Relaxed structures: Fm-3m Pt(100) on Fd-3m Co3O4(100)

4 cells of Pt(100) on 1 of Co3O4(100), with [01-1] along [011]; the film is strained by +1.9% and +1.9% in the plane and −3.3% along its normal. The learned potential PET-MAD placed the film on the substrate, for up to three pairs of terminations. DFT then relaxed up to 6 Å on each side of the interface, with the rest of the substrate held and the rest of the film rigid, and the same atoms of each slab alone.

The strained slab of Fm-3m Pt(100) alone (Pt24), relaxed in r2SCAN+rVV10:
24
Lattice="5.6737 0 0 0 5.6737 0 0 0 22.4" pbc="T T F"
Pt 2.82 0.922 6.512
Pt 5.657 0.922 6.512
Pt 2.82 3.759 6.512
Pt 5.657 3.759 6.512
Pt 1.401 2.341 8.371
Pt 4.238 2.341 8.371
Pt 1.401 5.177 8.371
Pt 4.238 5.177 8.371
Pt 2.819 0.922 10.257
Pt 5.656 0.922 10.257
Pt 2.819 3.759 10.257
Pt 5.656 3.759 10.257
Pt 1.4 2.34 12.149
Pt 4.237 2.34 12.149
Pt 1.4 5.177 12.149
Pt 4.237 5.177 12.149
Pt 2.821 0.921 14.047
Pt 5.657 0.921 14.047
Pt 2.821 3.758 14.047
Pt 5.657 3.758 14.047
Pt 1.404 2.341 15.897
Pt 4.24 2.341 15.897
Pt 1.404 5.178 15.897
Pt 4.24 5.178 15.897
